Relaxed surfaces of Na5BaI7 (Cmcm)

Miller indices refer to the conventional cell with roughly a = 4.7 Å, b = 15.4 Å, c = 27.1 Å. A slab's termination, or an adsorbate's site, needn't be the most stable one. Unless it was free, the lattice is the bulk crystal's, which may come from another functional.

A (130) slab (8 Ba, 56 I and 40 Na atoms), relaxed in r2SCAN+rVV10 with the first 40 atoms held:
104
Lattice="10.1632 0 0 0 26.7638 0 0 0 30.0541" pbc="T T F"
I 9.879 2.995 12.378
I 9.879 10.386 12.378
Na 6.896 1.889 12.755
Na 6.896 11.493 12.755
I 3.793 0.943 13.019
I 3.793 12.439 13.019
Na 0.748 0 13.338
Na 0.748 13.382 13.338
I 7.867 14.325 13.657
I 7.867 25.821 13.657
Na 4.763 15.271 13.92
Na 4.763 24.874 13.92
I 1.781 16.377 14.297
I 1.781 23.768 14.297
Na 8.89 17.162 14.607
Na 8.89 22.984 14.607
Ba 5.556 6.691 14.657
I 8.978 6.691 14.688
I 5.78 18.039 14.865
I 5.78 22.107 14.865
I 2.742 4.657 15.19
I 2.742 8.725 15.19
Na 9.794 3.78 15.447
Na 9.794 9.602 15.447
Ba 2.965 20.073 15.397
I 9.707 20.073 15.366
I 6.74 2.995 15.757
I 6.74 10.386 15.757
Na 3.758 1.889 16.134
Na 3.758 11.493 16.134
I 0.654 0.943 16.397
I 0.654 12.439 16.397
Na 7.773 0 16.716
Na 7.773 13.382 16.716
I 4.729 14.325 17.035
I 4.729 25.821 17.035
Na 1.625 15.271 17.299
Na 1.625 24.874 17.299
I 8.806 16.377 17.676
I 8.806 23.768 17.676
I 5.15 6.691 7.504
Ba 1.869 6.691 8.199
I 9.091 4.684 8.397
I 9.091 8.698 8.397
Na 5.924 3.927 8.747
Na 5.924 9.455 8.747
I 2.842 3.124 8.925
I 2.842 10.258 8.925
Na 9.993 1.938 9.469
Na 9.993 11.444 9.469
I 6.862 0.98 9.586
I 6.862 12.402 9.586
Na 3.871 0 10.039
Na 3.871 13.382 10.039
I 0.822 14.29 10.224
I 0.822 25.856 10.224
Na 7.834 15.205 10.649
Na 7.834 24.941 10.649
I 4.863 16.366 10.842
I 4.863 23.78 10.842
Ba 8.688 6.691 11.257
Na 1.81 17.142 11.287
Na 1.81 23.003 11.287
I 1.951 6.691 11.516
I 8.918 17.966 11.455
I 8.918 22.179 11.455
I 5.878 4.668 11.822
I 5.878 8.714 11.822
I 2.832 20.073 11.923
Na 2.775 3.74 12.041
Na 2.775 9.642 12.041
Ba 6.288 20.073 12.038
Ba 2.233 6.691 18.016
Na 5.746 17.121 18.013
Na 5.746 23.024 18.013
I 5.689 6.691 18.131
I 2.644 18.05 18.233
I 2.644 22.096 18.233
I 6.57 20.073 18.538
I 9.767 4.584 18.599
I 9.767 8.797 18.599
Na 6.711 3.761 18.767
Na 6.711 9.621 18.767
Ba 9.997 20.073 18.797
I 3.658 2.984 19.212
I 3.658 10.398 19.212
Na 0.687 1.823 19.405
Na 0.687 11.559 19.405
I 7.699 0.908 19.83
I 7.699 12.474 19.83
Na 4.65 0 20.015
Na 4.65 13.382 20.015
I 1.659 14.362 20.468
I 1.659 25.784 20.468
Na 8.691 15.32 20.585
Na 8.691 24.825 20.585
I 5.679 16.506 21.13
I 5.679 23.64 21.13
Na 2.598 17.309 21.307
Na 2.598 22.837 21.307
I 9.593 18.066 21.657
I 9.593 22.08 21.657
Ba 6.652 20.073 21.855
I 3.371 20.073 22.551

A (130) slab (8 Ba, 56 I and 40 Na atoms), relaxed in r2SCAN+rVV10 with the first 42 atoms held:
104
Lattice="10.1632 0 0 0 26.7638 0 0 0 29.3142" pbc="T T F"
I 8.058 16.377 12.238
I 8.058 23.768 12.238
Na 5.004 17.162 12.548
Na 5.004 22.984 12.548
Ba 1.67 6.691 12.598
I 5.091 6.691 12.629
I 1.893 18.039 12.805
I 1.893 22.107 12.805
I 9.018 4.657 13.13
I 9.018 8.725 13.13
I 5.82 20.073 13.307
Ba 9.242 20.073 13.338
Na 5.908 3.78 13.388
Na 5.908 9.602 13.388
I 2.854 2.995 13.698
I 2.854 10.386 13.698
Na 10.035 1.889 14.074
Na 10.035 11.493 14.074
I 6.931 0.943 14.338
I 6.931 12.439 14.338
Na 3.887 0 14.657
Na 3.887 13.382 14.657
I 0.842 14.325 14.976
I 0.842 25.821 14.976
Na 7.902 15.271 15.24
Na 7.902 24.874 15.24
I 4.919 16.377 15.617
I 4.919 23.768 15.617
Na 1.865 17.162 15.926
Na 1.865 22.984 15.926
I 1.953 6.691 16.008
Ba 8.695 6.691 15.976
I 8.918 18.039 16.184
I 8.918 22.107 16.184
I 5.88 4.657 16.509
I 5.88 8.725 16.509
I 2.682 20.073 16.685
Ba 6.103 20.073 16.716
Na 2.77 3.78 16.766
Na 2.77 9.602 16.766
I 9.879 2.995 17.076
I 9.879 10.386 17.076
Na 9.649 13.751 8.218
I 6.784 14.383 8.192
I 6.834 25.821 8.155
I 8.211 6.608 8.658
I 0.947 16.293 8.704
Na 4.067 24.708 8.7
Na 3.925 15.419 8.768
I 1.168 23.461 8.773
Na 8.141 23.195 9.128
Ba 4.923 6.552 9.349
Na 7.945 17.213 9.256
I 4.954 18.076 9.483
I 5.185 22.056 9.531
I 2.018 8.665 9.642
I 1.967 4.683 9.698
I 9.06 20.053 9.875
Ba 2.344 20.273 9.946
Na 8.989 3.859 10.022
Na 8.997 9.239 10.057
I 5.898 3.169 10.243
I 5.995 10.222 10.212
Na 2.926 1.976 10.79
Na 3.073 11.271 10.807
I 10.059 12.296 10.821
Na 7.024 0.019 11.048
I 10.039 1.016 10.964
Na 6.955 13.291 11.227
I 3.885 14.192 11.588
Na 0.836 24.862 11.644
I 3.918 25.898 11.627
Na 0.836 15.275 11.863
Na 6.937 1.893 17.452
I 3.888 0.81 17.726
Na 6.938 11.481 17.67
I 3.855 12.516 17.688
Na 0.818 26.673 18.087
Na 0.75 13.401 18.266
I 7.898 14.398 18.35
Na 4.847 15.358 18.524
Na 4.7 24.653 18.507
I 7.877 25.678 18.493
I 1.875 16.551 19.071
I 1.778 23.604 19.102
Na 8.947 17.241 19.292
Na 8.939 22.621 19.258
I 8.876 6.671 19.44
Ba 5.429 6.892 19.368
I 5.806 18.065 19.616
I 5.755 22.047 19.672
I 2.819 4.694 19.831
I 2.588 8.674 19.783
Ba 2.85 19.934 19.965
Na 9.991 3.831 20.058
Na 9.795 9.813 20.187
Na 3.848 2.037 20.547
I 6.605 10.079 20.542
I 6.826 2.911 20.61
Na 3.706 11.326 20.614
I 9.725 19.99 20.657
Na 8.288 0.369 21.096
I 0.989 1.001 21.123
I 0.939 12.439 21.16

A (011) slab (4 Ba, 28 I and 20 Na atoms), relaxed in r2SCAN+rVV10:
52
Lattice="4.6112 0 0 0 30.6283 0 0 0 29.9781" pbc="T T F"
Na 0 22.929 8.539
I 2.306 13.234 8.861
I 2.306 24.797 8.971
I 2.306 7.183 9.42
Na 2.306 10.266 9.575
I 2.306 1.13 9.728
Na 2.306 4.157 9.94
I 0 20.802 10.499
Na 0 26.305 10.632
Ba 0 14.4 11.139
I 2.306 17.02 11.308
Na 0 7.316 11.579
I 0 10.579 11.601
I 2.306 28.153 11.747
Na 2.306 22.363 11.933
I 0 4.053 11.995
Ba 0 0.248 12.166
Na 0 18.743 12.87
I 0 24.403 13.072
I 2.306 13.572 13.65
I 2.306 7.422 13.877
Na 2.306 10.514 13.868
Na 2.306 4.287 14.169
Na 2.306 26.355 14.402
I 2.306 1.218 14.528
I 2.306 20.479 14.469
I 0 16.885 15.45
I 0 28.253 15.509
Na 0 22.377 15.577
Na 0 13.817 15.809
Na 0 7.59 16.11
I 0 10.681 16.101
I 0 4.531 16.328
I 2.306 24.329 16.906
Na 2.306 29.988 17.108
Ba 2.306 17.856 17.812
I 2.306 14.05 17.983
Na 0 26.368 18.045
I 0 20.579 18.231
I 2.306 7.525 18.377
Na 2.306 10.787 18.399
I 0 1.084 18.67
Ba 2.306 3.703 18.839
Na 2.306 22.427 19.346
I 2.306 27.93 19.479
Na 0 13.947 20.038
I 0 16.974 20.25
Na 0 7.837 20.403
I 0 10.921 20.558
I 0 23.935 21.007
I 0 4.87 21.117
Na 2.306 25.803 21.439

A (001) slab (4 Ba, 28 I and 20 Na atoms), relaxed in r2SCAN+rVV10 with the first 36 atoms held:
52
Lattice="7.7951 0 0 -2.7278 8.8098 0 0 0 42.5638" pbc="T T F"
I 5.19 1.607 12.623
I 3.826 6.012 12.623
Na 2.507 3.19 13.57
Na 1.143 7.595 13.57
I 1.347 0.417 14.676
I -0.017 4.822 14.676
Na 6.524 2.02 15.46
Na 5.16 6.425 15.46
I 3.832 3.6 16.337
I 2.468 8.005 16.337
Ba 2.89 0.895 18.371
I -0.206 2.35 18.371
Ba 1.526 5.3 18.371
I -1.57 6.755 18.371
I 3.832 3.6 20.405
I 2.468 8.005 20.405
Na 6.524 2.02 21.282
Na 5.16 6.425 21.282
I 1.347 0.417 22.067
I -0.017 4.822 22.067
Na 2.507 3.19 23.173
Na 1.143 7.595 23.173
I 5.19 1.607 24.119
I 3.826 6.012 24.119
Na 0 0 25.062
Na -1.364 4.405 25.062
I 1.241 2.798 26.005
I -0.123 7.203 26.005
Na 3.924 1.215 26.951
Na 2.56 5.62 26.951
I 5.085 3.988 28.057
I 3.721 8.393 28.057
Na -0.092 2.385 28.842
Na -1.456 6.79 28.842
I 2.599 0.805 29.719
I 1.235 5.21 29.719
Na -0.493 2.31 8.226
I 4.904 3.939 8.72
I 3.689 8.357 8.705
Na 3.954 1.131 9.836
Na 2.568 5.703 9.835
I 1.253 2.817 10.64
I -0.102 7.193 10.684
Na 6.38 4.444 11.613
Na 5.074 8.756 11.619
Ba 2.363 8.002 31.561
Ba 3.537 3.48 31.699
I 6.736 2.163 31.812
I 5.425 6.427 31.8
I 3.197 0.887 33.951
I 1.928 5.518 33.993
Na -0.709 6.951 34.268

A (010) slab (4 Ba, 28 I and 20 Na atoms), relaxed in r2SCAN+rVV10 with the first 28 atoms held:
52
Lattice="4.6112 0 0 0 26.7638 0 0 0 32.6972" pbc="T T F"
Na 2.306 0 12.625
Na 2.306 13.382 12.625
I 0 6.691 13.123
Na 0 17.162 13.243
Na 0 22.984 13.243
I 2.306 2.995 14.035
I 2.306 10.386 14.035
I 0 14.325 14.639
I 0 25.821 14.639
I 2.306 18.039 15.346
I 2.306 22.107 15.346
Ba 2.306 6.691 15.651
Na 0 1.889 15.964
Na 0 11.493 15.964
Na 2.306 15.271 16.734
Na 2.306 24.874 16.734
Ba 0 20.073 17.046
I 0 4.657 17.351
I 0 8.725 17.351
I 2.306 0.943 18.058
I 2.306 12.439 18.058
I 0 16.377 18.662
I 0 23.768 18.662
Na 2.306 3.78 19.455
Na 2.306 9.602 19.455
I 2.306 20.073 19.574
Na 0 0 20.072
Na 0 13.382 20.072
I 0 17.934 7.95
I 0 22.212 7.95
Ba 2.306 20.073 9.422
Na 0 15.36 9.528
Na 0 24.785 9.528
I 0 0.968 10.624
I 0 12.414 10.624
I 2.306 16.298 11.336
I 2.306 23.848 11.336
Na 0 3.589 12.125
Na 0 9.793 12.125
I 0 20.073 12.077
I 2.306 6.691 20.62
Na 2.306 16.971 20.573
Na 2.306 23.175 20.573
I 0 2.916 21.361
I 0 10.466 21.361
I 2.306 14.35 22.073
I 2.306 25.796 22.073
Na 2.306 1.978 23.169
Na 2.306 11.403 23.169
Ba 0 6.691 23.275
I 2.306 4.552 24.748
I 2.306 8.83 24.748

A (023) slab (4 Ba, 28 I and 20 Na atoms), relaxed in r2SCAN+rVV10 with the first 34 atoms held:
52
Lattice="4.6112 0 0 2.3056 34.8616 0 0 0 32.0485" pbc="T T F"
I 2.306 25.689 12.449
I 4.611 15.883 12.642
Na 4.611 34.82 12.72
Na 2.306 22.676 13.157
I 4.611 29.313 13.617
I 4.611 2.027 13.722
I 2.306 9.36 13.768
Ba 4.611 12.01 13.77
I 2.306 19.652 13.955
Na 4.611 26.364 14.626
Na 2.306 4.041 14.664
Na 2.306 16.579 14.701
I 4.611 23.291 15.372
I 4.611 6.055 15.605
Ba 2.306 30.933 15.557
I 4.611 33.584 15.559
I 2.306 13.63 15.711
Na 4.611 20.268 16.17
Na 4.611 0.743 16.612
Na 2.306 8.124 16.607
I 2.306 27.061 16.685
I 4.611 17.254 16.878
I 4.611 10.209 17.379
Na 2.306 23.858 17.522
I 2.306 2.645 17.665
I 4.611 30.461 18.166
Na 4.611 4.73 18.437
Na 2.306 12.11 18.432
I 2.306 20.655 18.359
Na 4.611 27.447 18.874
I 2.306 6.799 19.439
I 4.611 14.131 19.485
Ba 2.306 16.782 19.487
I 4.611 24.424 19.672
I 2.306 24.454 7.915
Na 2.306 21.576 9.093
I 2.306 28.749 9.532
I 2.306 18.528 9.601
Ba 4.611 26.088 9.854
Na 2.306 15.532 10.608
Na 4.611 30.713 10.872
I 4.611 22.282 11.024
I 2.306 12.615 11.206
Na 4.611 18.976 11.671
I 2.306 32.659 11.956
Na 4.611 8.768 20.068
Na 4.611 21.496 20.13
I 2.306 10.722 21.437
I 4.611 18.592 21.496
Na 4.611 12.587 22.118
I 2.306 14.809 23.201
Na 4.611 16.559 23.655
